Relaxed structures from a DFT study of a Si vacancy near the interface of HfO2 on Si(001)

They can include metastable forms and reference structures, such as a clean host or a free molecule. Learned potentials proposed many of the starting structures, and made any amorphous part.

A periodic cell (H4Hf39O90Si103, charge -2), relaxed in r2SCAN:
236
Lattice="10.8885 0 0 0 10.8885 0 -0.3885 -0.5417 31.6355" pbc="T T T"
O 6.578 9.613 -0.001
O 1.413 9.367 0.144
O 1.254 4.162 0.275
Si 7.698 8.395 0.39
Si 0.215 10.466 0.397
Si 5.498 10.78 0.516
Si 2.445 3.059 0.551
Si 5.894 4.956 0.724
Si 0.027 5.19 0.652
Si 2.476 8.24 0.685
Si 7.527 3.174 0.763
Si 1.28 1.305 1.691
Si 9.401 9.462 1.715
Si 6.658 1.357 1.941
Si 4.043 4.079 1.931
Si 6.754 6.791 1.893
Si 4.012 9.523 1.883
Si 9.373 4.029 1.954
Si 1.213 6.754 1.955
Si 2.615 0.012 3.19
Si 8.114 -0.03 3.165
Si 10.79 2.6 3.173
Si 5.346 8.126 3.237
Si 10.706 8.141 3.22
Si 5.291 2.661 3.33
Si 2.654 5.436 3.268
Si 8.11 5.475 3.312
Si 1.266 4.013 4.548
Si 1.229 9.516 4.544
Si 9.439 1.299 4.588
Si 6.702 4.068 4.612
Si 3.979 6.798 4.633
Si 6.733 9.506 4.552
Si 3.938 1.306 4.655
Si 9.451 6.796 4.676
Si 8.084 2.688 5.949
Si 2.588 8.157 5.947
Si 5.353 -0.058 5.954
Si 10.778 -0.044 5.96
Si 2.592 2.689 5.981
Si -0.06 5.39 5.954
Si 5.33 5.412 5.979
Si 8.052 8.16 5.968
Si 1.234 1.324 7.325
Si 6.701 1.331 7.315
Si 3.964 4.049 7.346
Si 9.466 4.04 7.32
Si 1.272 6.762 7.342
Si 6.697 6.785 7.311
Si 3.969 9.481 7.322
Si 9.415 9.498 7.337
Si 8.084 5.425 8.631
Si 2.606 -0.027 8.664
Si 8.054 -0.029 8.692
Si -0.066 2.694 8.721
Si 5.332 2.68 8.696
Si 2.617 5.399 8.737
Si 5.307 8.09 8.687
Si 10.773 8.125 8.688
Si 9.431 1.34 10.042
Si 6.738 4.082 9.991
Si 9.425 6.746 10.047
Si 1.263 9.491 10.032
Si 6.65 9.481 10.013
Si 3.934 1.318 10.056
Si 3.993 6.723 10.116
Si 1.323 4.007 10.153
Si 8.005 8.117 11.348
Si -0.066 0.006 11.389
Si 5.293 -0.049 11.378
Si 8.034 2.7 11.357
Si -0.114 5.375 11.427
Si 2.607 8.129 11.406
Si 5.394 5.337 11.464
Si 2.782 2.714 11.593
Si 6.376 1.613 12.61
Si 9.332 9.556 12.605
Si 1.303 6.709 12.748
Si 1.265 1.36 12.839
Si 9.364 4.052 12.794
Si 6.678 6.779 12.787
Si 3.906 9.511 12.802
Si 4.466 3.862 13.097
Si 7.858 0.176 13.755
Si 10.643 8.092 13.926
Si 2.804 5.329 14.112
Si 5.225 8.088 14.137
Si 2.535 -0.048 14.237
Si -0.118 2.749 14.191
Si 7.932 5.343 14.181
Si 6.633 9.66 15.123
Si 6.178 4.077 15.23
Si 9.131 1.406 15.275
Si 1.019 9.435 15.35
Si 9.414 6.74 15.383
Si 1.363 4.108 15.521
Si 3.883 6.784 15.674
Si 3.298 0.784 16.298
Si 8.086 8.379 16.369
Si 10.252 -0.223 16.5
Si 7.339 2.394 16.499
Si 1.913 7.695 16.628
Si 0.324 5.889 16.674
Si 5.425 -0.046 16.755
Si 2.916 2.988 16.965
Si 5.148 5.244 17.066
O 6.454 1.181 17.223
O 9.136 9.52 17.167
O 6.992 7.658 17.292
H 7.877 3.201 17.64
O 4.085 4.043 17.631
O 10.542 0.455 17.985
H 2.088 8.121 18.037
O 5.166 9.803 18.038
O -0.032 5.436 18.193
O 2.325 2.662 18.496
O 5.783 5.769 18.509
Hf 5.971 8.001 18.974
Hf 9.193 10.241 19.262
Hf 0.988 1.404 19.371
O 7.7 8.974 19.401
O 1.614 10.3 19.545
O 3.88 7.9 19.556
Hf 3.643 10.02 19.609
O 10.534 2.828 19.741
O 8.02 0.896 19.825
O 8.559 6.172 19.838
O 4.247 1.095 19.889
Hf 10.084 4.86 19.908
O 5.9 3.032 20.021
Hf 3.846 3.228 20.091
O 10.087 8.757 20.274
Hf 6.784 4.988 20.385
O 2.42 4.632 20.498
O 8.451 3.782 20.564
O 5.423 9.784 20.626
O 10.44 0.392 20.743
Hf 6.178 0.967 20.71
O 6.486 7.161 20.746
O 4.767 5.101 20.997
O 2.002 1.978 21.052
Hf 3.292 6.644 21.096
Hf 8.354 7.863 21.148
Hf 9.178 2.027 21.298
Hf 0.822 9.595 21.428
O 0.268 5.272 21.524
O 1.465 7.653 21.562
O 2.912 10.101 21.588
O 7.587 9.887 21.876
O 7.292 1.964 22.123
O 3.95 2.932 22.183
Hf 1.62 3.814 22.255
O 4.369 7.686 22.312
O 9.08 6.354 22.419
O 10.605 2.823 22.532
O 6.848 4.968 22.451
O 5.213 0.55 22.613
Hf 3.168 0.913 22.664
Hf 5.653 9.128 22.684
O 10.115 8.73 22.827
O 2.997 5.453 22.921
Hf 0.106 6.765 22.969
Hf 4.969 4.535 23.159
O 1.001 -0.273 23.255
O 7.354 7.972 23.258
O 9.148 0.775 23.406
O 1.986 2.251 23.658
Hf 8.569 9.751 23.692
Hf 0.153 1.479 24.049
Hf 6.765 1.509 24.023
O 0.815 5.041 24.036
Hf 7.764 6.018 23.987
O 5.972 3.26 24.319
O 1.591 7.722 24.328
O 3.267 -0.235 24.438
O 6.591 10.378 24.411
O 5.654 5.992 24.495
O 4.917 8.583 24.729
O 9.885 6.659 24.828
Hf 2.578 5.979 24.915
O 3.611 4.218 25.078
O 8.49 4.421 25.185
Hf 1.614 9.595 25.179
O 0.183 2.855 25.512
O 5.09 1.375 25.571
Hf 10.454 4.801 25.736
O 8.784 9.608 25.691
O 0.689 0.408 25.772
O 7.936 1.518 25.752
Hf 4.779 10.294 25.812
O 7.589 7.017 25.854
Hf 5.612 7.262 26.077
Hf 4.308 2.987 26.413
O 1.356 5.618 26.513
O 3.603 6.805 26.49
Hf 9.356 7.77 26.542
O 0.29 8.726 26.686
O 3.034 9.461 26.702
Hf 7.733 3.295 26.814
O 5.874 4.193 26.872
O 6.179 9.212 27.028
Hf 7.955 -0.112 27.279
Hf 0.419 1.824 27.329
O 2.433 2.689 27.342
O 9.714 3.376 27.335
O 9.855 5.992 27.498
O 4.439 0.342 27.916
O 9.776 0.481 27.85
O 7.075 1.731 28.017
Hf 2.232 6.606 28.078
O 6.014 6.76 28.13
O 8.85 8.884 28.207
O 1.39 0.202 28.517
O 4.671 2.961 28.741
O 7.773 4.357 28.716
O 3.599 5.281 28.709
Hf -0.125 9.706 28.657
Hf 3.059 9.893 28.651
Hf 5.789 4.895 28.861
O 1.607 8.416 28.927
Hf 10.007 4.609 29.006
O 6.922 -0.42 29.146
O 0.455 2.947 29.088
Hf 2.43 3.594 29.166
O 1.123 5.331 29.172
Hf 6.374 8.507 29.176
Hf 5.587 1.173 29.261
O 4.413 8.619 29.359
O 7.507 7.381 30.488
O 10.23 10.198 30.517
O 2.759 2.394 30.725
O 4.638 0.171 30.811
O 5.395 4.83 30.797
H 7.347 2.266 30.931
O 9.774 5.079 30.925
H 2.727 7.015 31.16

A periodic cell (H4Hf39O90Si103), relaxed in r2SCAN:
236
Lattice="10.8885 0 0 0 10.8885 0 -0.3885 -0.5417 31.6355" pbc="T T T"
O 1.411 9.365 0.158
O 1.273 4.155 0.257
Si 7.692 8.375 0.386
Si 0.223 10.476 0.417
Si 5.413 10.709 0.45
Si 2.469 3.06 0.545
Si 7.523 3.172 0.731
Si 5.896 4.96 0.732
Si 0.046 5.175 0.664
Si 2.46 8.221 0.692
Si 1.304 1.306 1.695
Si 9.394 9.462 1.703
Si 6.619 1.331 1.849
Si 9.381 4.007 1.94
Si 4.05 4.086 1.936
Si 6.767 6.782 1.903
Si 3.999 9.488 1.899
Si 1.213 6.74 1.971
Si 8.097 -0.025 3.124
Si 2.63 0.01 3.195
Si 10.808 2.595 3.169
Si 5.364 8.116 3.244
Si 10.708 8.143 3.215
Si 5.312 2.653 3.3
Si 2.669 5.439 3.279
Si 8.135 5.463 3.302
Si 1.284 4.008 4.546
Si 1.241 9.512 4.543
Si 6.754 9.507 4.542
Si 3.973 1.305 4.639
Si 9.446 1.29 4.566
Si 6.728 4.059 4.6
Si 3.998 6.796 4.643
Si 9.469 6.788 4.667
Si 5.386 -0.051 5.941
Si 8.113 2.682 5.94
Si -0.036 5.39 5.947
Si 10.797 -0.043 5.954
Si 2.636 2.692 5.963
Si 5.369 5.418 5.978
Si 2.612 8.164 5.951
Si 8.08 8.159 5.956
Si 1.296 1.318 7.304
Si 6.738 1.323 7.311
Si 4.009 4.05 7.335
Si 9.499 4.032 7.311
Si 1.295 6.759 7.331
Si 6.734 6.801 7.322
Si 4.012 9.497 7.31
Si 9.442 9.488 7.331
Si 8.121 5.418 8.627
Si 2.672 -0.015 8.673
Si 8.086 -0.04 8.691
Si 0.003 2.689 8.686
Si 5.377 2.68 8.687
Si 2.664 5.412 8.71
Si -0.08 8.127 8.682
Si 5.357 8.144 8.693
Si 9.518 1.313 9.985
Si 6.771 4.072 9.991
Si 9.457 6.745 10.037
Si 1.319 9.494 10.011
Si 4.006 1.339 10.086
Si 1.375 4.016 10.117
Si 4.016 6.777 10.071
Si 6.675 9.532 10.078
Si 8.199 2.721 11.274
Si 8.022 8.088 11.349
Si -0.003 -0.019 11.372
Si -0.018 5.402 11.391
Si 5.391 5.38 11.388
Si 2.662 8.17 11.414
Si 5.342 0.034 11.502
Si 2.769 2.688 11.584
Si 9.471 9.432 12.565
Si 6.801 1.522 12.68
Si 9.498 4.049 12.724
Si 1.38 6.72 12.746
Si 6.669 6.742 12.772
Si 1.302 1.316 12.874
Si 3.945 9.521 12.875
Si 4.245 4.053 12.988
Si 8.145 0.012 13.789
Si 10.663 7.963 13.918
Si 7.888 5.158 14.03
Si -0.061 2.726 14.188
Si 2.785 5.441 14.198
Si 5.226 8.037 14.163
Si 2.492 -0.113 14.337
Si 6.242 3.282 14.304
Si 6.714 9.59 15.049
Si 9.239 1.382 15.335
Si 9.353 6.594 15.344
Si 0.95 9.335 15.381
Si 1.373 4.113 15.531
Si 3.915 6.795 15.807
Si 7.267 2.356 16.279
Si 3.364 0.757 16.427
Si 8.086 8.286 16.353
Si 10.259 10.574 16.58
Si 5.551 -0.102 16.668
Si 0.264 5.838 16.692
Si 1.847 7.642 16.688
Si 2.883 3.036 17.041
Si 5.313 5.104 17.077
O 6.53 1.148 17.155
O 9.084 9.459 17.193
H 7.603 3.415 17.267
O 7.014 7.531 17.268
O 4.095 3.992 17.71
O 2.648 0.076 17.798
O 5.24 9.742 17.93
O 10.652 0.209 18.109
H 1.93 8.099 18.105
O -0.129 5.37 18.199
O 2.213 2.684 18.512
O 5.767 5.713 18.606
Hf 5.925 7.847 18.9
Hf 9.057 10.201 19.288
Hf 1.057 1.296 19.448
O 7.587 8.907 19.401
Hf 3.723 10.059 19.376
O 3.859 7.934 19.514
O 7.952 0.885 19.849
O 10.572 2.735 19.769
O 4.202 1.153 19.926
Hf 10.055 4.787 19.933
O 8.506 6.108 19.93
O 5.863 3.046 20.098
Hf 3.802 3.28 20.11
Hf 6.756 4.946 20.445
O 9.933 8.722 20.368
O 1.988 10.371 20.37
O 2.387 4.695 20.523
O 8.439 3.703 20.578
O 10.391 0.322 20.703
O 5.297 9.894 20.661
Hf 6.12 1.013 20.772
O 6.363 7.137 20.766
O 1.998 2.069 21.104
O 4.733 5.146 21.069
Hf 3.273 6.72 21.111
Hf 8.189 7.818 21.191
Hf 9.186 1.971 21.334
Hf 0.54 9.52 21.539
O 0.212 5.275 21.558
O 1.411 7.682 21.59
O 7.553 9.873 21.88
O 7.294 1.926 22.215
O 3.922 2.983 22.226
Hf 1.608 3.892 22.286
O 4.174 7.96 22.3
O -0.264 2.818 22.539
O 6.845 4.945 22.507
O 9.064 6.425 22.486
O 5.109 0.571 22.646
Hf 3.065 1.023 22.704
Hf 5.62 9.213 22.743
O 2.989 5.554 22.945
O 1.193 -0.104 23.04
Hf 0.089 6.752 23.039
O 10.176 8.783 23.054
Hf 4.928 4.585 23.202
O 7.304 7.98 23.269
O 9.268 0.697 23.352
O 2.039 2.324 23.744
Hf 8.515 9.765 23.755
Hf 7.761 6.015 24.043
Hf 0.17 1.488 24.058
Hf 6.673 1.55 24.104
O 0.825 5.052 24.068
O 3.265 -0.272 24.421
O 5.864 3.29 24.414
O 1.589 7.752 24.36
O 6.579 10.405 24.406
O 5.653 6.036 24.511
O 4.925 8.605 24.775
O 9.901 6.646 24.885
Hf 2.58 6.035 24.973
O 3.596 4.285 25.084
O 8.499 4.424 25.224
Hf 1.656 9.561 25.301
O 0.189 2.85 25.521
O 5.045 1.361 25.606
O 0.681 0.377 25.724
O 7.926 1.536 25.731
O 8.772 9.613 25.735
Hf 10.475 4.806 25.79
O 7.606 7.043 25.865
Hf 4.734 10.294 25.89
Hf 5.634 7.286 26.12
Hf 4.352 3.048 26.39
O 3.62 6.857 26.523
O 1.368 5.675 26.563
Hf 9.368 7.772 26.598
O 0.303 8.719 26.742
O 3.023 9.51 26.796
Hf 7.772 3.296 26.865
O 5.926 4.218 26.893
O 6.193 9.228 27.053
Hf 7.968 -0.131 27.333
Hf 0.46 1.824 27.348
O 2.479 2.709 27.33
O 9.755 3.386 27.359
O 9.854 5.995 27.54
O 9.798 0.501 27.849
O 4.465 0.323 27.967
O 7.068 1.705 28.014
Hf 2.298 6.66 28.15
O 6.094 6.753 28.137
O 8.862 8.91 28.242
O 1.416 0.224 28.518
O 4.714 2.963 28.747
O 3.651 5.286 28.701
Hf -0.091 9.733 28.695
O 7.806 4.323 28.756
Hf 3.113 9.935 28.848
Hf 5.835 4.903 28.891
Hf 10.063 4.616 29.043
O 1.626 8.468 28.998
O 0.508 2.954 29.085
O 6.919 -0.425 29.202
Hf 2.485 3.606 29.164
O 1.173 5.35 29.196
Hf 6.368 8.491 29.213
Hf 5.605 1.182 29.291
O 4.376 8.464 29.266
O 7.521 7.356 30.486
O 10.252 10.239 30.536
O 4.45 -0.029 30.678
O 2.808 2.397 30.725
O 5.389 4.855 30.81
H 7.336 2.294 30.885
O 9.798 5.095 30.942
H 2.716 7.008 31.162
O 6.133 9.014 31.572

A periodic cell (H4Hf39O90Si103, charge +2), relaxed in HSE06:
236
Lattice="10.8885 0 0 0 10.8885 0 -0.3885 -0.5417 31.6355" pbc="T T T"
O 1.373 9.361 0.187
O 1.249 4.144 0.284
Si 7.668 8.372 0.405
Si 0.203 10.484 0.445
Si 5.387 10.697 0.46
Si 2.449 3.059 0.565
Si 0.033 5.171 0.685
Si 2.424 8.221 0.715
Si 7.49 3.173 0.758
Si 5.869 4.957 0.758
Si 1.285 1.308 1.712
Si 9.366 9.465 1.712
Si 6.587 1.325 1.855
Si 9.357 4.005 1.944
Si 6.74 6.782 1.915
Si 3.968 9.485 1.909
Si 4.023 4.086 1.953
Si 1.187 6.736 1.991
Si 8.066 -0.028 3.124
Si 2.604 0.009 3.201
Si 10.78 2.593 3.169
Si 5.334 8.113 3.246
Si 10.674 8.14 3.217
Si 5.282 2.646 3.301
Si 2.642 5.435 3.288
Si 8.109 5.46 3.3
Si 1.253 4.003 4.54
Si 1.211 9.507 4.532
Si 6.723 9.504 4.534
Si 3.945 1.301 4.638
Si 9.415 1.288 4.556
Si 6.7 4.055 4.587
Si 3.97 6.794 4.639
Si 9.438 6.784 4.664
Si 5.357 -0.057 5.926
Si 10.764 -0.049 5.934
Si 2.604 2.687 5.948
Si 8.082 2.679 5.921
Si -0.067 5.384 5.931
Si 2.579 8.159 5.933
Si 8.046 8.154 5.941
Si 5.339 5.413 5.958
Si 1.262 1.311 7.277
Si 6.708 1.32 7.284
Si 3.977 4.045 7.307
Si 9.465 4.027 7.287
Si 1.263 6.753 7.305
Si 6.696 6.799 7.299
Si 3.977 9.491 7.283
Si 9.41 9.483 7.305
Si 2.633 -0.03 8.636
Si -0.031 2.681 8.65
Si 5.342 2.672 8.649
Si 8.084 5.415 8.59
Si 10.778 8.119 8.645
Si 8.055 -0.042 8.655
Si 2.631 5.404 8.674
Si 5.318 8.143 8.663
Si 9.496 1.296 9.944
Si 6.736 4.062 9.943
Si 3.967 1.324 10.032
Si 9.422 6.742 9.987
Si 3.976 6.771 10.03
Si 1.286 9.479 9.976
Si 6.645 9.532 10.036
Si 1.342 4.004 10.07
Si 8.176 2.717 11.211
Si -0.037 -0.038 11.333
Si -0.061 5.392 11.325
Si 5.352 5.373 11.328
Si 8 8.097 11.293
Si 5.302 0.033 11.45
Si 2.622 8.153 11.378
Si 2.719 2.656 11.52
Si 9.427 9.437 12.537
Si 6.783 1.511 12.603
Si 9.47 4.037 12.658
Si 1.296 6.722 12.692
Si 6.658 6.731 12.687
Si 1.255 1.297 12.828
Si 3.898 9.53 12.816
Si 4.199 4.015 12.884
Si 8.107 0.016 13.764
Si 7.868 5.156 13.947
Si 10.589 7.946 13.904
Si -0.126 2.7 14.128
Si 2.671 5.336 14.072
Si 5.27 8.084 14.054
Si 6.212 3.263 14.154
Si 2.446 -0.138 14.287
Si 6.712 9.594 15.057
Si 9.196 1.38 15.319
Si 9.282 6.584 15.347
Si 0.921 9.308 15.337
Si 1.284 4.06 15.486
Si 3.805 6.833 15.496
Si 7.188 2.394 16.192
Si 3.32 0.709 16.365
Si 8.041 8.284 16.406
Si 5.516 -0.073 16.625
Si 1.815 7.579 16.634
Si 10.248 10.573 16.577
Si 0.205 5.785 16.669
Si 2.815 2.957 16.946
O 6.457 1.209 17.085
H 7.428 3.541 17.115
Si 4.734 5.46 17.201
O 9.083 9.46 17.195
O 4.126 3.977 17.256
O 6.947 7.585 17.343
O 2.646 0.057 17.759
O 5.22 9.792 17.892
H 2.06 7.988 18.037
O -0.215 0.235 18.081
O -0.145 5.355 18.189
O 2.336 2.711 18.502
O 5.505 5.815 18.528
Hf 5.935 8.023 19.029
Hf 9.131 10.223 19.298
O 7.674 8.923 19.437
Hf 3.709 10.092 19.359
Hf 1.089 1.347 19.467
O 3.83 7.958 19.525
O 10.611 2.758 19.778
O 7.998 0.878 19.863
O 8.502 6.082 19.943
O 4.249 1.117 19.962
Hf 10.067 4.791 19.958
O 5.893 3.042 20.113
Hf 3.857 3.229 20.296
O 1.978 10.391 20.332
O 9.978 8.734 20.383
O 5.394 9.802 20.508
O 8.479 3.696 20.643
O 2.445 4.685 20.565
Hf 6.798 4.92 20.563
O 10.433 0.345 20.694
Hf 6.163 0.919 20.791
O 6.407 7.116 20.773
O 2.061 2.083 21.123
O 4.776 5.126 21.131
Hf 3.284 6.72 21.152
Hf 8.236 7.83 21.221
Hf 9.196 1.951 21.38
O 0.244 5.298 21.562
O 1.444 7.698 21.619
Hf 0.576 9.534 21.555
O 7.538 9.881 21.903
O 7.287 1.871 22.24
O 4.001 2.936 22.315
Hf 1.596 3.911 22.326
O 4.198 7.973 22.3
O -0.247 2.826 22.549
O 9.09 6.426 22.498
O 5.081 0.428 22.598
O 6.891 4.921 22.561
Hf 3.074 1.001 22.801
Hf 5.643 9.192 22.809
O 1.225 -0.064 23.021
O 3.013 5.558 22.976
O 10.187 8.794 23.043
Hf 0.108 6.774 23.07
O 9.305 0.701 23.343
Hf 4.955 4.599 23.286
O 7.357 7.993 23.291
O 2.038 2.357 23.764
Hf 8.535 9.777 23.783
Hf 0.187 1.506 24.092
O 0.839 5.069 24.088
Hf 7.813 6.028 24.096
Hf 6.709 1.561 24.169
O 1.599 7.766 24.388
O 6.614 10.424 24.425
O 3.255 -0.246 24.489
O 5.901 3.302 24.468
O 5.709 6.063 24.53
O 4.957 8.63 24.792
O 9.913 6.657 24.904
Hf 2.589 6.048 25.012
O 3.644 4.316 25.117
O 8.531 4.441 25.268
Hf 1.662 9.55 25.387
O 0.207 2.86 25.55
O 5.067 1.367 25.621
O 0.69 0.38 25.73
O 7.971 1.558 25.742
Hf 10.502 4.816 25.83
O 8.799 9.619 25.753
O 7.634 7.063 25.893
Hf 4.743 10.306 25.94
Hf 5.664 7.302 26.16
Hf 4.384 3.06 26.431
O 3.644 6.879 26.532
O 1.395 5.699 26.595
Hf 9.392 7.779 26.638
O 0.322 8.726 26.78
O 3.045 9.513 26.84
Hf 7.807 3.308 26.916
O 5.958 4.219 26.933
O 6.199 9.223 27.075
Hf 8.007 -0.138 27.372
Hf 0.491 1.833 27.381
O 2.512 2.72 27.352
O 9.794 3.408 27.389
O 9.881 6.004 27.562
O 9.826 0.514 27.875
O 4.49 0.317 27.994
O 7.092 1.69 28.024
Hf 2.356 6.685 28.195
O 6.119 6.756 28.158
O 8.897 8.932 28.26
O 1.437 0.232 28.534
O 3.692 5.282 28.7
Hf -0.068 9.751 28.746
O 4.746 2.955 28.768
O 7.833 4.318 28.782
Hf 5.864 4.905 28.93
Hf 3.131 9.953 28.906
O 1.638 8.49 29.032
O 0.548 2.973 29.097
Hf 10.114 4.633 29.075
O 6.931 -0.437 29.219
Hf 2.519 3.615 29.191
O 1.22 5.366 29.219
O 4.344 8.418 29.248
Hf 6.34 8.489 29.25
Hf 5.641 1.178 29.316
O 7.494 7.355 30.507
O 10.254 10.272 30.566
O 4.435 -0.063 30.666
O 2.805 2.406 30.754
O 5.376 4.84 30.833
H 7.292 2.298 30.906
O 9.811 5.109 30.959
H 2.681 7.013 31.184
O 6.103 9.002 31.58

A periodic cell (H4Hf39O90Si103, charge +1, net moment 1 μB), relaxed in HSE06:
236
Lattice="10.8885 0 0 0 10.8885 0 -0.3885 -0.5417 31.6355" pbc="T T T"
O 1.4 9.366 0.189
O 1.261 4.148 0.29
Si 7.684 8.382 0.406
Si 0.22 10.481 0.437
Si 5.409 10.71 0.464
Si 2.461 3.062 0.567
Si 0.042 5.174 0.682
Si 2.447 8.225 0.721
Si 7.511 3.177 0.766
Si 5.889 4.96 0.753
Si 1.298 1.309 1.714
Si 9.386 9.468 1.716
Si 6.608 1.331 1.867
Si 6.757 6.787 1.916
Si 3.99 9.493 1.914
Si 9.373 4.011 1.955
Si 4.042 4.088 1.952
Si 1.203 6.739 1.991
Si 8.088 -0.023 3.134
Si 2.622 0.013 3.207
Si 10.798 2.596 3.177
Si 10.695 8.144 3.224
Si 5.301 2.653 3.31
Si 2.66 5.439 3.29
Si 8.125 5.467 3.308
Si 5.353 8.118 3.253
Si 1.275 4.007 4.549
Si 1.232 9.511 4.544
Si 6.745 9.507 4.544
Si 3.963 1.306 4.647
Si 9.436 1.291 4.569
Si 6.718 4.061 4.6
Si 3.989 6.797 4.647
Si 9.458 6.788 4.673
Si 5.377 -0.053 5.938
Si 10.787 -0.045 5.949
Si 8.102 2.684 5.935
Si -0.046 5.388 5.942
Si 2.6 8.162 5.947
Si 2.625 2.692 5.962
Si 5.359 5.418 5.974
Si 8.068 8.159 5.955
Si 1.285 1.315 7.294
Si 6.729 1.323 7.3
Si 4 4.048 7.326
Si 9.488 4.031 7.302
Si 1.284 6.756 7.321
Si 6.72 6.802 7.315
Si 4 9.495 7.299
Si 9.432 9.486 7.322
Si 8.109 5.418 8.61
Si 2.658 -0.024 8.655
Si 8.076 -0.04 8.675
Si -0.008 2.686 8.669
Si 5.366 2.675 8.671
Si 2.653 5.408 8.694
Si -0.09 8.122 8.666
Si 5.342 8.146 8.682
Si 9.516 1.302 9.963
Si 6.762 4.067 9.965
Si 9.446 6.743 10.014
Si 1.309 9.484 9.994
Si 3.992 1.328 10.059
Si 1.366 4.008 10.094
Si 4.001 6.775 10.052
Si 6.666 9.534 10.06
Si 8.2 2.721 11.237
Si 8.016 8.092 11.321
Si -0.014 -0.032 11.352
Si -0.029 5.398 11.356
Si 5.378 5.375 11.353
Si 2.648 8.162 11.398
Si 5.325 0.03 11.48
Si 2.748 2.666 11.549
Si 6.804 1.517 12.629
Si 9.453 9.434 12.551
Si 9.498 4.04 12.687
Si 1.343 6.722 12.72
Si 6.667 6.737 12.726
Si 1.284 1.3 12.85
Si 4.225 4.03 12.923
Si 3.925 9.521 12.853
Si 8.126 0.01 13.774
Si 10.628 7.952 13.913
Si 7.888 5.155 13.972
Si 2.735 5.382 14.128
Si 5.245 8.044 14.114
Si -0.084 2.709 14.158
Si 6.238 3.269 14.198
Si 2.471 -0.13 14.315
Si 6.713 9.583 15.046
Si 9.224 1.374 15.32
Si 9.32 6.583 15.345
Si 0.949 9.307 15.364
Si 1.342 4.08 15.507
Si 3.885 6.772 15.659
Si 7.228 2.369 16.217
Si 3.349 0.735 16.396
Si 8.061 8.281 16.377
Si 5.537 -0.094 16.644
Si 10.257 10.563 16.578
Si 0.242 5.802 16.674
Si 1.856 7.586 16.652
Si 2.871 3.003 17
O 6.5 1.175 17.102
Si 5.156 5.251 17.118
H 7.496 3.489 17.163
O 9.083 9.456 17.19
O 6.966 7.566 17.298
O 4.129 3.981 17.508
O 2.656 0.063 17.774
O 5.239 9.773 17.919
O 10.66 0.222 18.091
H 2.008 8.018 18.064
O -0.147 5.359 18.184
O 2.278 2.693 18.509
O 5.669 5.762 18.597
Hf 5.934 7.937 18.974
Hf 9.091 10.215 19.291
O 7.635 8.912 19.419
Hf 3.72 10.079 19.369
Hf 1.069 1.325 19.456
O 3.851 7.951 19.517
O 10.588 2.751 19.775
O 7.971 0.882 19.857
Hf 10.055 4.794 19.941
O 8.5 6.101 19.936
O 4.221 1.134 19.954
O 5.869 3.043 20.111
Hf 3.821 3.256 20.206
O 1.976 10.381 20.337
O 9.957 8.734 20.369
O 2.413 4.695 20.546
Hf 6.765 4.943 20.49
O 8.452 3.704 20.597
O 5.35 9.85 20.59
O 10.409 0.338 20.692
Hf 6.137 0.974 20.783
O 6.387 7.139 20.785
O 2.029 2.08 21.109
O 4.749 5.141 21.1
Hf 3.277 6.724 21.13
Hf 8.22 7.826 21.209
Hf 9.188 1.968 21.35
Hf 0.557 9.531 21.541
O 0.224 5.287 21.556
O 1.424 7.693 21.603
O 7.556 9.87 21.891
O 7.293 1.897 22.227
O 3.952 2.967 22.265
Hf 1.598 3.904 22.304
O 4.178 7.976 22.295
O -0.259 2.823 22.542
O 6.862 4.94 22.526
O 9.078 6.425 22.492
O 5.097 0.504 22.627
Hf 3.067 1.017 22.753
Hf 5.637 9.2 22.761
O 1.213 -0.076 23.017
O 3.001 5.562 22.959
O 10.18 8.788 23.039
Hf 0.098 6.766 23.052
Hf 4.941 4.597 23.239
O 9.292 0.696 23.344
O 7.334 7.986 23.283
O 2.035 2.344 23.75
Hf 8.525 9.771 23.769
Hf 0.178 1.497 24.069
Hf 6.681 1.552 24.133
O 0.833 5.064 24.076
Hf 7.785 6.02 24.067
O 5.87 3.292 24.433
O 1.59 7.761 24.376
O 6.599 10.411 24.407
O 3.254 -0.256 24.459
O 5.685 6.048 24.521
O 4.944 8.617 24.78
O 9.906 6.648 24.893
Hf 2.582 6.043 24.989
O 3.62 4.305 25.097
O 8.516 4.43 25.247
Hf 1.661 9.554 25.35
O 0.196 2.852 25.534
O 5.055 1.361 25.615
O 0.685 0.376 25.72
O 7.938 1.543 25.734
O 8.786 9.61 25.744
Hf 10.488 4.808 25.808
O 7.62 7.048 25.879
Hf 4.741 10.296 25.909
Hf 5.651 7.294 26.14
Hf 4.366 3.055 26.403
O 3.631 6.865 26.526
O 1.382 5.686 26.576
Hf 9.381 7.772 26.616
O 0.313 8.723 26.763
O 3.04 9.509 26.818
Hf 7.793 3.297 26.893
O 5.943 4.206 26.916
O 6.197 9.22 27.062
O 2.499 2.712 27.341
Hf 7.993 -0.139 27.353
Hf 0.479 1.825 27.361
O 9.778 3.396 27.373
O 9.871 5.995 27.549
O 9.819 0.502 27.861
O 4.484 0.313 27.982
O 7.093 1.692 28.026
Hf 2.325 6.662 28.168
O 6.104 6.75 28.15
O 8.886 8.919 28.249
O 1.431 0.222 28.522
O 3.672 5.277 28.701
Hf -0.074 9.739 28.721
O 4.732 2.952 28.762
O 7.821 4.318 28.765
Hf 5.848 4.896 28.912
Hf 3.128 9.939 28.873
O 1.64 8.472 29.01
O 0.531 2.959 29.086
Hf 10.091 4.62 29.059
O 6.93 -0.437 29.206
Hf 2.504 3.604 29.179
O 1.2 5.349 29.205
Hf 6.36 8.486 29.232
Hf 5.63 1.173 29.301
O 4.371 8.449 29.27
O 7.509 7.364 30.509
O 10.267 10.25 30.555
O 4.459 -0.036 30.682
O 2.8 2.406 30.75
O 5.394 4.836 30.827
H 7.32 2.297 30.918
O 9.815 5.094 30.952
H 2.705 7.014 31.192
O 6.126 9.017 31.592
